Relaxed surfaces of CaPtO3 (Cmcm)

Miller indices refer to the conventional cell with roughly a = 3.1 Å, b = 9.9 Å, c = 7.3 Å. A slab's termination, or an adsorbate's site, needn't be the most stable one. Unless it was free, the lattice is the bulk crystal's, which may come from another functional.

A (133) slab (14 Ca, 42 O and 14 Pt atoms), relaxed in r2SCAN with the first 25 atoms held:
70
Lattice="6.8314 0 0 -0.3297 10.0289 0 0 0 26.6896" pbc="T T F"
O 0.497 5.06 11.274
O 2.664 8.791 11.635
Pt 4.664 9.225 11.678
O -0.167 9.659 11.721
O 2.33 3.362 12.082
Ca 2.118 0.931 12.51
O 4.398 0.929 12.512
Pt 0.33 3.437 12.511
O 3.093 5.945 12.511
Ca 5.373 5.943 12.513
O 5.161 3.512 12.941
O 0.497 7.244 13.302
Pt 2.497 7.678 13.345
O 4.497 8.112 13.388
O 0.163 1.814 13.749
Pt 4.994 1.89 14.178
O 0.925 4.397 14.178
Ca 3.206 4.395 14.18
O 1.901 9.411 14.179
Ca 6.452 9.413 14.177
O 2.994 1.965 14.608
O 5.161 5.696 14.969
Pt 0.33 6.13 15.012
O 2.33 6.564 15.055
O 4.827 0.267 15.415
O 3.342 0.644 7.469
Ca 5.594 0.306 7.714
O 4.408 8.062 7.967
O 0.631 1.788 8.302
Pt 2.717 2.207 8.463
O 4.586 2.68 8.473
O 6.423 6.263 8.866
Ca 2.602 9.08 8.927
Ca 6.589 3.977 9.03
O 0.374 9.126 9.026
O 2.066 3.971 9.169
Pt 4.603 6.675 9.217
O 2.627 6.656 9.669
O 5.182 0.307 10.005
Pt 0.347 0.753 10.027
O 2.332 1.112 10.054
O 4.491 4.973 10.439
Ca 0.659 7.484 10.624
O 6.626 2.525 10.839
Ca 4.368 2.55 10.846
Pt 2.503 4.992 10.82
O 5.231 7.483 10.893
Ca 4.242 7.787 15.728
Ca 0.972 2.799 15.83
Pt 2.854 0.348 15.855
O 5.537 2.856 15.856
O -0.25 7.863 15.898
O 0.887 0.443 16.288
O 2.953 4.193 16.619
Pt 4.937 4.586 16.677
O 0.093 5.033 16.743
O 2.458 8.659 16.954
O 3.288 1.312 17.557
Ca 5.571 1.393 17.641
Ca 1.986 6.281 17.56
Pt 0.508 8.923 17.572
O 4.252 6.199 17.671
O 0.732 2.627 18.244
Pt 2.629 3.094 18.227
O 4.69 3.518 18.385
Pt 5.089 7.658 18.6
O 5.811 9.469 18.69
O 0.167 7.313 18.792
Ca 6.679 4.538 19.102
O 2.009 4.737 19.165

A (153) slab (16 Ca, 48 O and 16 Pt atoms), relaxed in r2SCAN with the first 30 atoms held:
80
Lattice="8.9971 0 0 1.3474 9.1833 0 0 0 25.8506" pbc="T T F"
Ca 2.319 2.357 10.97
Pt 4.907 4.654 10.968
Ca 7.495 6.951 10.965
O 4.769 2.649 11.357
O 6.86 4.811 11.43
Pt 8.458 1.446 11.659
O 9.163 3.368 11.661
O 9.1 8.707 11.657
O 2.405 7.265 11.888
O 3.149 0.243 11.961
Ca 5.599 0.536 12.348
Ca 1.771 5.124 12.352
Pt 4.359 7.421 12.35
O 4.221 5.416 12.74
O 6.312 7.578 12.812
O 7.204 2.292 13.039
Pt 7.909 4.213 13.041
O 8.615 6.135 13.044
O 0.509 0.849 13.271
O 2.601 3.011 13.343
Pt 2.463 1.006 13.732
Ca 5.051 3.303 13.73
Ca 1.222 7.891 13.735
O 3.672 8.184 14.122
O 4.416 1.162 14.194
O 6.655 5.059 14.421
Pt 7.361 6.981 14.423
O 8.066 8.903 14.426
O 8.958 3.616 14.653
O 2.052 5.778 14.725
O 3.171 4.468 7.527
O 1.548 1.049 7.692
O 5.419 7.965 7.651
O 0.623 3.999 7.779
O 6.074 0.999 7.857
Pt 2.233 2.77 7.951
Ca 4.966 5.852 8.15
Ca 8.382 1.056 8.151
Pt 7.227 8.195 8.333
O 7.162 6.273 8.663
O 9.205 8.203 8.685
Pt 1.896 5.127 8.849
O 2.61 6.974 9.004
O 3.542 1.733 9.064
O 5.603 3.877 9.216
Ca 4.117 8.811 9.223
Ca 7.97 4.279 9.508
Pt 5.457 1.899 9.553
O 7.443 2.035 9.998
O 6.587 9.102 9.96
O 0.68 0.585 10.273
O 9.618 5.909 10.297
Pt 1.339 7.823 10.293
O 2.964 4.54 10.52
O 5.037 6.655 10.582
Ca 8.329 1.48 15.092
Pt 1.908 3.775 15.114
Ca 4.438 6.128 15.101
O 1.755 1.769 15.491
O 3.85 3.919 15.561
Pt 5.458 0.636 15.836
O 6.212 2.481 15.757
O 6.111 7.851 15.875
O 8.42 6.369 16.046
O 1.555 8.523 16.098
Pt 1.435 6.548 16.522
Ca 7.933 4.157 16.561
Ca 3.909 8.823 16.577
O 1.316 4.559 16.903
O 3.351 6.677 16.952
O 4.177 1.618 17.086
Pt 4.98 3.548 17.134
O 8.664 2.145 17.422
O 6.545 0.172 17.468
Pt 8.548 0.214 17.738
Ca 1.929 2.456 17.785
O 6.122 4.867 17.8
Ca 7.39 7.225 17.789
O 9.7 7.404 18.188
O 1.43 0.407 18.321

A (111) slab (16 Ca, 48 O and 16 Pt atoms), relaxed in r2SCAN:
80
Lattice="5.1892 0 0 1.902 15.8726 0 0 0 26.1119" pbc="T T F"
O 4.626 2.183 7.556
O 5.098 10.565 7.619
O 1.576 3.795 7.748
Pt 4.615 0.393 7.946
O 2.51 11.327 7.941
O 4.269 7.147 8.463
O 5.421 14.719 8.465
Ca 2.579 5.678 8.615
Ca 3.395 9.291 8.633
Pt 5.083 3.669 8.667
Ca 3.608 13.166 8.731
Ca 2.196 1.868 8.938
Pt 6.078 11.273 8.949
O 2.474 15.344 9.26
O 1.646 7.622 9.454
O 0.63 5.084 9.773
O 3.552 3.346 10.012
O 1.719 12.863 9.959
O 4.405 11.299 10.147
Pt 5.144 6.895 10.188
Pt 6.086 14.63 10.359
O 3.449 0.636 10.644
O 4.425 8.704 10.642
O 1.664 10.425 10.601
O 0.811 2.193 10.679
O 3.481 6.085 11.109
O 4.426 13.977 11.285
Pt 4.249 2.239 11.634
Ca 1.886 4.252 11.552
Ca 2.363 8.243 11.566
Ca 1.434 0.261 11.728
Pt 5.17 10.248 11.702
Ca 2.848 12.217 11.792
O 5.92 6.457 12.078
O 6.841 14.377 12.25
O 5.013 3.875 12.506
O 5.931 11.817 12.694
O 2.575 2.18 12.841
O 3.492 10.103 12.841
Pt 4.249 5.682 12.947
Pt 5.178 13.608 13.165
O 4.951 1.237 13.271
O 5.935 9.188 13.271
O 3.497 7.473 13.418
O 4.414 15.415 13.606
O 2.586 4.913 13.862
O 3.507 12.833 14.034
Ca 1.391 7.074 14.32
Ca 0.902 3.156 14.384
Pt 4.257 9.043 14.41
Pt 3.277 1.179 14.478
Ca 1.876 11.047 14.546
Ca 2.352 15.038 14.56
O 5.001 5.313 14.827
O 5.947 13.205 15.003
O 1.525 1.224 15.433
O 4.076 2.781 15.468
O 2.574 8.865 15.511
O 5.002 10.586 15.47
Pt 3.341 4.66 15.753
Pt 4.283 12.395 15.924
O 5.023 7.991 15.965
O 3.974 0.071 16.1
O 2.519 6.428 16.153
O 3.609 14.206 16.339
O 2.593 11.668 16.658
O 1.764 3.946 16.852
Ca 5.329 1.55 17.174
Pt 3.35 8.017 17.163
Ca 5.82 6.124 17.381
Pt 4.344 15.621 17.445
Ca 6.033 9.999 17.479
Ca 1.659 13.612 17.497
O 4.006 4.571 17.647
O 5.159 12.144 17.649
Pt 2.91 3.024 18.166
O 1.728 7.963 18.171
O 2.662 15.495 18.364
O 4.329 8.725 18.493
O 2.9 1.234 18.556

A (023) slab (10 Ca, 30 O and 10 Pt atoms), relaxed in r2SCAN with the first 20 atoms held:
50
Lattice="3.1417 0 0 1.5708 16.5579 0 0 0 26.3226" pbc="T T F"
Pt 1.571 13.295 11.353
Ca 3.142 10.261 11.901
O 1.571 5.944 12.2
O 3.142 14.276 12.227
O 1.571 2.722 12.267
Pt 3.142 7.232 12.451
O 1.571 11.742 12.635
O 3.142 0.189 12.675
O 1.571 8.521 12.702
Ca 3.142 4.204 13.001
Pt 1.571 1.169 13.549
Ca 1.571 14.693 14.096
O 3.142 2.15 14.422
O 3.142 10.375 14.396
O 3.142 7.154 14.463
Pt 1.571 11.664 14.646
O 3.142 16.174 14.83
O 1.571 4.621 14.871
O 3.142 12.953 14.897
Ca 1.571 8.636 15.197
O 3.142 13.602 7.702
Ca 3.142 1.436 7.833
O 3.142 10.336 7.893
Pt 1.571 14.819 8.03
O 3.142 16.177 8.133
O 1.571 2.904 8.226
O 1.571 7.89 8.364
Ca 1.571 11.714 8.506
Pt 3.142 8.863 9.152
Ca 1.571 5.875 9.73
O 3.142 1.478 10.089
O 1.571 9.834 10.064
O 1.571 14.858 10.111
Pt 1.571 2.787 10.231
O 3.142 4.097 10.367
O 3.142 7.267 10.442
O 3.142 12.347 10.469
Ca 3.142 16.323 10.86
Pt 3.142 5.578 15.77
Ca 1.571 2.739 16.392
O 1.571 6.514 16.551
O 1.571 11.751 16.629
O 1.571 14.862 16.861
Pt 3.142 16.237 16.941
O 3.142 4.116 17.029
O 3.142 9.214 17.104
O 3.142 0.898 17.229
Ca 3.142 13.209 17.338
Pt 1.571 10.251 17.843
O 3.142 11.234 18.674

A (131) slab (20 Ca, 60 O and 20 Pt atoms), relaxed in r2SCAN:
100
Lattice="7.9931 0 0 -3.7045 13.151 0 0 0 25.8841" pbc="T T F"
O 2.941 3.571 7.914
O 1.164 10.016 7.986
Pt 4.2 2.108 8.134
O 5.417 0.64 8.521
O 0.453 3.133 8.505
Ca 4.239 5.378 8.458
O 6.022 6.74 8.474
O 3.424 7.379 8.509
O -1.32 9.546 8.501
Ca 2.464 11.713 8.512
O 0.001 0.138 8.581
O 5.786 3.553 8.648
Ca -0.056 5.472 8.597
Ca -1.876 11.806 8.584
Pt 7.045 1.841 8.721
Pt 5.065 8.451 8.712
O 4.153 10.272 8.806
O 2.606 1.116 8.934
O 0.541 7.547 9.524
Pt 2.074 3.024 9.624
Pt 0.347 9.479 9.584
O 0.024 11.498 9.988
O 1.749 4.956 10.076
O 6.366 1.972 10.639
Ca 2.574 7.138 10.577
O 4.586 8.568 10.641
Ca 4.48 0.481 10.684
Pt 5.474 3.794 10.742
O -0.809 4.871 10.69
O 2.018 9.366 10.739
O -2.547 11.477 10.746
Ca 0.561 0.517 10.837
O 3.749 2.765 10.785
Ca -1.378 7.105 10.829
Pt 3.738 10.4 10.8
O 4.565 5.609 10.883
O 2.815 12.204 10.955
O 1.127 2.771 11.469
O -0.65 9.359 11.463
Pt -0.879 11.347 11.824
Pt 0.838 4.773 11.864
O 2.541 0.201 12.178
O 0.558 6.749 12.259
O 5.2 3.907 12.759
O 3.399 10.473 12.832
Ca 3.2 2.417 12.921
O 2.548 4.617 12.913
Pt 4.238 5.713 12.911
Ca 1.337 8.97 12.861
O 0.804 11.193 12.918
O 7.882 0.23 12.971
Ca 7.23 2.43 12.963
O 5.921 6.805 12.966
Ca 5.388 9.028 13.023
Pt 2.487 12.285 12.973
O 5.229 0.94 13.125
O 3.326 7.525 13.052
O -1.827 11.249 13.625
O -0.105 4.646 13.706
Pt 1.598 0.074 14.02
Pt -0.389 6.651 14.06
O 1.309 2.076 14.415
O -0.619 8.639 14.421
O 3.91 5.794 14.929
Ca 1.876 4.33 15.047
O 2.16 12.388 15.001
Pt 4.955 1.053 15.142
O 6.681 2.082 15.099
O 1.279 6.521 15.138
Pt 2.987 7.598 15.084
O 4.707 8.632 15.145
Ca 0.11 10.893 15.055
O 4.064 2.875 15.245
Ca 5.95 4.366 15.2
O 2.139 9.43 15.243
O -0.459 13.127 15.194
Ca 4.151 10.86 15.307
O -3.017 13.041 15.808
O -1.292 6.5 15.896
Pt 0.363 1.823 16.26
Pt -1.616 8.518 16.3
O -1.809 10.451 16.36
O -0.17 3.731 16.95
O 2.572 7.725 17.078
O 4.644 1.294 17.236
Pt 3.384 3.006 17.163
Pt 1.659 9.546 17.173
O 2.436 4.709 17.303
Ca 0.607 6.191 17.301
Ca -1.212 12.526 17.287
O 1.984 1.714 17.379
O 5.012 4.206 17.364
Ca 4.261 6.285 17.372
O 0.052 8.452 17.383
O 3.301 10.619 17.375
O 0.702 11.258 17.41
Ca 2.486 12.62 17.426
Pt 6.229 2.739 17.75
O 5.561 7.982 17.898
O 7.488 1.275 17.97

A (152) slab (14 Ca, 42 O and 14 Pt atoms), relaxed in r2SCAN:
70
Lattice="8.9971 0 0 4.09 8.3319 0 0 0 24.9276" pbc="T T F"
O 1.921 0.205 7.498
Ca 4.034 6.635 7.579
O 10.762 7.207 7.583
O 8.071 5.692 7.77
Pt 3.479 1.158 7.979
O 4.846 2.728 7.955
O 2.963 4.758 7.96
Pt 10.011 5.306 8.039
Ca 7.064 3.727 8.217
O 9.378 3.472 8.341
Ca 9.612 1.286 9.059
O 7.282 1.614 9.107
O 4.619 0.209 9.262
O 5.318 5.518 9.258
Pt 4.08 3.88 9.384
Pt 10.64 8.1 9.389
O 2.85 2.304 9.5
O 12.591 7.612 9.518
Ca 7.481 6.571 9.688
O 9.897 6.242 9.772
Ca 10.199 3.881 10.593
O 7.76 4.334 10.59
O 5.129 2.892 10.812
O 5.903 8.237 10.836
Pt 4.651 6.607 10.904
Pt 7.086 2.439 10.966
O 3.36 5.028 10.977
O 9.044 2.006 11.129
O 6.407 0.552 11.316
Ca 3.981 0.976 11.352
Ca 10.81 6.55 12.113
O 8.362 7.005 12.077
O 5.694 5.583 12.291
O 2.347 2.587 12.418
Pt 1.106 0.964 12.464
Pt 7.65 5.13 12.464
O 3.956 7.672 12.51
O 9.605 4.676 12.637
Ca 4.489 3.709 12.814
O 6.938 3.254 12.851
Ca 7.228 0.951 13.576
O 4.802 1.375 13.612
O 6.256 8.253 13.799
Pt 10.648 3.652 14.023
O 2.942 5.231 13.95
Pt 8.213 7.82 13.962
O 9.396 2.022 14.092
O 10.17 7.367 14.116
O 7.539 5.926 14.337
Ca 5.1 6.378 14.335
Ca 7.818 3.688 15.239
O 5.403 4.018 15.155
O 2.709 2.648 15.41
O 12.449 7.956 15.428
Pt 4.66 2.16 15.538
Pt 11.22 6.379 15.543
O 6.59 1.719 15.665
O 9.982 4.741 15.67
O 3.927 0.314 15.82
Ca 1.597 0.641 15.868
O 5.922 6.787 16.586
Ca 8.235 6.532 16.711
Pt 7.731 0.769 16.948
Pt 5.288 4.953 16.888
O 3.339 5.501 16.968
O 10.453 7.531 16.973
O 7.228 4.567 17.157
O 4.537 3.052 17.345
Ca 2.268 3.624 17.349
O 9.288 1.722 17.429

A (101) slab (16 Ca, 48 O and 16 Pt atoms), relaxed in r2SCAN:
80
Lattice="7.9931 0 0 0 9.8915 0 0 0 26.8483" pbc="T T F"
O 6.578 6.336 7.617
O 2.506 8.452 7.7
O 4.749 4.484 7.846
O 1.445 1.116 7.928
Ca 4.779 7.849 8.095
Pt 2.951 4.652 8.178
Ca 0.439 7.503 8.367
O 1.324 3.901 8.93
O 5.756 1.224 8.999
Pt 6.178 5.126 9.036
Pt 2.227 9.818 9.054
Ca 7.867 2.066 9.32
O 2.297 6.127 9.258
O 6.558 8.517 9.353
Ca 4.048 2.39 9.797
O 7.757 5.887 9.939
O 3.923 8.98 9.854
O 5.144 6.147 10.418
O 1.4 8.569 10.436
Pt 5.605 9.84 10.504
O 1.887 1.259 10.635
O 5.802 3.726 10.592
Pt 1.374 4.965 10.621
O 7.319 0.773 11.137
O 3.155 4.115 11.152
Ca 3.272 7.376 11.285
Ca 7.193 7.479 11.377
O 4.63 1.267 11.791
O 0.512 3.7 11.912
Pt 4.855 4.916 11.976
Pt 0.99 9.864 11.957
O 1.233 6.211 12.219
O 5.293 8.581 12.163
Ca 6.632 2.438 12.549
Ca 2.577 2.474 12.638
O 2.652 9.059 12.721
O 6.523 5.747 12.751
O 3.947 6.177 13.336
O 0.051 8.61 13.305
Pt 4.349 0 13.373
O 0.634 1.232 13.512
O 4.53 3.664 13.543
Pt 0.231 4.946 13.475
O 6.051 0.801 14.097
O 1.929 4.113 14.127
Ca 2.004 7.42 14.21
Ca 5.941 7.384 14.3
O 3.348 1.265 14.629
O 7.28 3.636 14.685
Pt 3.59 4.918 14.891
O 4.069 8.645 14.936
Pt 7.719 9.862 14.872
O 7.943 6.213 15.058
Ca 5.38 2.533 15.471
Ca 1.309 2.43 15.563
O 5.255 5.719 15.711
O 1.425 9.061 15.696
Pt 3.206 0.019 16.227
O 2.694 6.205 16.213
Pt 6.968 4.895 16.344
O 6.772 8.671 16.256
O 7.43 1.201 16.431
O 3.18 3.623 16.413
O 4.817 0.941 16.909
O 0.658 4.035 16.994
Ca 0.533 7.336 17.052
O 6.016 3.572 17.495
Ca 4.707 7.012 17.529
O 2.283 1.181 17.59
Pt 6.396 0.18 17.812
Pt 2.354 4.872 17.794
O 6.818 6.17 17.85
O 3.257 8.847 17.918
Ca 4.142 2.557 18.482
Pt 1.63 9.598 18.671
Ca 7.795 2.903 18.754
O 3.136 6.062 18.92
O 7.824 9.43 19.002
O 2.074 3.506 19.149
O 5.996 1.39 19.231
